Relaxed structures: P63/mmc Co(0001) on F-43m GaP(111)B

9 cells of Co(0001) on 4 of GaP(111)B, with [1-210] along [10-1]; the film is strained by +3.9% and +3.9% in the plane and −4.3% along its normal. The learned potential PET-MAD placed the film on the substrate, for up to three pairs of terminations. DFT then relaxed up to 6 Å on each side of the interface, with the rest of the substrate held and the rest of the film rigid, and the same atoms of each slab alone.

The interface (Co54Ga32P32), relaxed in r2SCAN+rVV10:
118
Lattice="7.6854 0 0 -3.8427 6.6558 0 0 0 50.4" pbc="T T F"
P 3.844 4.443 7.556
Ga 3.846 2.469 9.071
Ga -2.137 5.426 9.077
Ga 2.137 5.429 9.076
P 3.84 0.002 9.541
Ga 0.003 2.227 9.87
P 1.94 3.34 10.165
P 5.75 3.339 10.168
P 3.843 6.647 10.165
Ga 3.841 0.005 12.09
Ga -0.001 0.017 12.501
Ga -1.903 3.321 12.503
Ga 1.908 3.322 12.502
P 1.972 1.081 13.161
P 5.71 1.078 13.16
P 3.844 4.438 13.206
P 0.001 4.501 13.16
Ga 1.921 1.109 15.526
Ga 5.764 1.109 15.526
Ga 0 4.437 15.526
Ga 3.843 4.437 15.526
P 0 2.219 16.31
P 3.843 2.219 16.31
P -1.921 5.546 16.31
P 1.921 5.546 16.31
Ga 0 2.219 18.664
Ga 3.843 2.219 18.664
Ga -1.921 5.546 18.664
Ga 1.921 5.546 18.664
P 0 0 19.448
P 3.843 0 19.448
P -1.921 3.328 19.448
P 1.921 3.328 19.448
Ga 0 0 21.801
Ga 3.843 0 21.801
Ga -1.921 3.328 21.801
Ga 1.921 3.328 21.801
P 1.921 1.109 22.585
P 5.764 1.109 22.585
P 0 4.437 22.585
P 3.843 4.437 22.585
Ga 1.921 1.109 24.939
Ga 5.764 1.109 24.939
Ga 0 4.437 24.939
Ga 3.843 4.437 24.939
P 0 2.219 25.723
P 3.843 2.219 25.723
P -1.921 5.546 25.723
P 1.921 5.546 25.723
Ga -0.01 2.286 28.031
Ga -1.866 5.5 28.031
Ga 1.915 5.541 28.04
Ga 3.826 2.207 28.161
P 0.047 0.024 28.593
P -1.914 3.329 28.932
P 1.876 3.369 28.893
P 0.014 6.592 28.893
Ga 0.273 0.157 30.837
Ga 1.442 3.619 31.228
Ga 0.015 6.092 31.228
Ga -1.698 3.455 31.305
P 5.877 0.943 31.643
P 2.218 1.279 31.557
P 3.756 4.618 31.645
Co -0.167 4.339 33.028
Co 3.593 6.509 33.216
Co 1.027 2.112 33.315
Co 3.598 2.076 33.322
Co -1.5 6.486 33.314
Co 6.182 2.138 33.444
Co 2.383 4.303 33.401
Co 4.944 4.28 33.445
Co 1.077 6.567 33.401
Co -0.209 1.311 35.229
Co 2.334 1.346 35.211
Co 1.036 3.585 35.211
Co -2.812 5.818 35.229
Co -0.22 5.76 35.21
Co 2.353 5.796 35.246
Co 4.887 1.372 35.278
Co 3.631 3.545 35.278
Co -1.414 3.619 35.271
Co 1.081 2.11 37.219
Co 6.199 2.101 37.229
Co 2.35 4.32 37.228
Co 4.921 4.315 37.229
Co -1.475 6.536 37.219
Co 1.075 6.53 37.228
Co 3.629 2.095 37.255
Co -0.192 4.326 37.278
Co 3.641 6.537 37.256
Co -0.206 1.359 39.17
Co 2.356 1.359 39.17
Co 4.918 1.359 39.17
Co -1.487 3.578 39.17
Co 1.075 3.578 39.17
Co 3.637 3.578 39.17
Co -2.768 5.796 39.17
Co -0.206 5.796 39.17
Co 2.356 5.796 39.17
Co 1.075 2.099 41.086
Co 3.637 2.099 41.086
Co 6.199 2.099 41.086
Co -0.206 4.317 41.086
Co 2.356 4.317 41.086
Co 4.918 4.317 41.086
Co -1.487 6.536 41.086
Co 1.075 6.536 41.086
Co 3.637 6.536 41.086
Co -0.206 1.359 43.002
Co 2.356 1.359 43.002
Co 4.918 1.359 43.002
Co -1.487 3.578 43.002
Co 1.075 3.578 43.002
Co 3.637 3.578 43.002
Co -2.768 5.796 43.002
Co -0.206 5.796 43.002
Co 2.356 5.796 43.002

The strained slab of P63/mmc Co(0001) alone (Co54), relaxed in r2SCAN+rVV10:
54
Lattice="7.6854 0 0 -3.8427 6.6558 0 0 0 23.04" pbc="T T F"
Co 1.08 2.103 6.681
Co 3.642 2.103 6.681
Co 6.204 2.103 6.681
Co -0.201 4.322 6.681
Co 2.361 4.322 6.681
Co 4.923 4.322 6.681
Co -1.482 6.54 6.681
Co 1.08 6.54 6.681
Co 3.642 6.54 6.681
Co -0.201 1.363 8.551
Co 2.361 1.363 8.551
Co 4.923 1.363 8.551
Co -1.481 3.582 8.551
Co 1.08 3.582 8.551
Co 3.642 3.582 8.551
Co -2.762 5.801 8.551
Co -0.201 5.801 8.551
Co 2.361 5.801 8.551
Co 1.082 2.102 10.557
Co 3.644 2.102 10.557
Co 6.206 2.102 10.557
Co -0.199 4.32 10.557
Co 2.363 4.32 10.557
Co 4.925 4.32 10.557
Co -1.479 6.539 10.557
Co 1.082 6.539 10.557
Co 3.644 6.539 10.557
Co -0.2 1.363 12.478
Co 2.362 1.363 12.478
Co 4.924 1.363 12.478
Co -1.481 3.582 12.478
Co 1.081 3.582 12.478
Co 3.643 3.582 12.478
Co -2.762 5.8 12.478
Co -0.2 5.8 12.478
Co 2.362 5.8 12.478
Co 1.081 2.103 14.394
Co 3.643 2.103 14.394
Co 6.205 2.103 14.394
Co -0.2 4.321 14.394
Co 2.362 4.321 14.394
Co 4.924 4.321 14.394
Co -1.481 6.54 14.394
Co 1.081 6.54 14.394
Co 3.643 6.54 14.394
Co -0.2 1.363 16.31
Co 2.362 1.363 16.31
Co 4.924 1.363 16.31
Co -1.481 3.582 16.31
Co 1.081 3.582 16.31
Co 3.643 3.582 16.31
Co -2.762 5.8 16.31
Co -0.2 5.8 16.31
Co 2.362 5.8 16.31

The interface (Co54Ga32P32), relaxed in r2SCAN+rVV10:
118
Lattice="7.6854 0 0 -3.8427 6.6558 0 0 0 48" pbc="T T F"
Ga 1.921 1.27 6.995
Ga 0.139 4.359 6.993
Ga 3.709 4.362 6.993
P -0.211 2.099 7.095
P 4.053 2.099 7.094
P 1.922 5.79 7.097
P -1.918 5.549 7.164
Ga -0.006 2.216 9.486
Ga 3.852 2.216 9.487
Ga 1.924 5.557 9.488
Ga -1.919 5.549 9.575
P 3.851 0.005 10.313
P 7.681 0.006 10.312
P 1.923 3.329 10.301
P 5.765 3.322 10.312
Ga 0 0 12.656
Ga 3.843 0 12.656
Ga -1.921 3.328 12.656
Ga 1.921 3.328 12.656
P 1.921 1.109 13.441
P 5.764 1.109 13.441
P 0 4.437 13.441
P 3.843 4.437 13.441
Ga 1.921 1.109 15.794
Ga 5.764 1.109 15.794
Ga 0 4.437 15.794
Ga 3.843 4.437 15.794
P 0 2.219 16.578
P 3.843 2.219 16.578
P -1.921 5.546 16.578
P 1.921 5.546 16.578
Ga 0 2.219 18.931
Ga 3.843 2.219 18.931
Ga -1.921 5.546 18.931
Ga 1.921 5.546 18.931
P 0 0 19.716
P 3.843 0 19.716
P -1.921 3.328 19.716
P 1.921 3.328 19.716
Ga 0 0 22.069
Ga 3.843 0 22.069
Ga -1.921 3.328 22.069
Ga 1.921 3.328 22.069
P 1.921 1.109 22.853
P 5.764 1.109 22.853
P 0 4.437 22.853
P 3.843 4.437 22.853
Ga 1.939 1.045 25.175
Ga 5.777 1.101 25.189
Ga 0.041 4.412 25.215
Ga 3.906 4.452 25.176
P 0.016 2.164 25.946
P 3.833 2.223 25.893
P 1.975 5.558 25.946
P -1.844 5.501 26.083
P 2.785 2.828 27.787
Ga 0.261 1.93 28.26
Ga 2.295 5.471 28.26
Ga -1.645 5.383 28.477
P -3.544 6.481 29.395
P -1.452 3.215 29.546
P 0.327 6.307 29.548
Ga 3.993 2.133 29.595
Ga 1.418 3.621 29.78
Co 1.264 0.726 31.427
Co -1.215 5.14 31.374
Co 3.847 5.201 31.426
Co 3.828 0.714 31.53
Co 6.435 0.724 31.501
Co -0.056 2.919 31.488
Co 5.14 2.986 31.53
Co 1.288 5.247 31.488
Co 2.655 2.906 31.598
Co -2.515 5.891 33.308
Co 2.555 1.432 33.423
Co 0.043 1.456 33.38
Co 5.159 1.461 33.388
Co -1.254 3.714 33.397
Co 1.29 3.695 33.363
Co 3.882 3.73 33.423
Co 0.001 5.887 33.397
Co 2.605 5.894 33.38
Co 1.304 0.712 35.389
Co 3.881 0.725 35.394
Co 6.436 0.723 35.386
Co 0.026 2.937 35.377
Co 2.598 2.939 35.383
Co 5.157 2.934 35.394
Co -1.26 5.167 35.382
Co 1.314 5.168 35.377
Co 3.88 5.172 35.389
Co 0.03 1.463 37.316
Co 2.592 1.463 37.316
Co 5.154 1.463 37.316
Co -1.25 3.682 37.316
Co 1.311 3.682 37.316
Co 3.873 3.682 37.316
Co -2.531 5.901 37.316
Co 0.03 5.901 37.316
Co 2.592 5.901 37.316
Co 1.311 0.724 39.232
Co 3.873 0.724 39.232
Co 6.435 0.724 39.232
Co 0.03 2.942 39.232
Co 2.592 2.942 39.232
Co 5.154 2.942 39.232
Co -1.25 5.161 39.232
Co 1.311 5.161 39.232
Co 3.873 5.161 39.232
Co 0.03 1.463 41.148
Co 2.592 1.463 41.148
Co 5.154 1.463 41.148
Co -1.25 3.682 41.148
Co 1.311 3.682 41.148
Co 3.873 3.682 41.148
Co -2.531 5.901 41.148
Co 0.03 5.901 41.148
Co 2.592 5.901 41.148
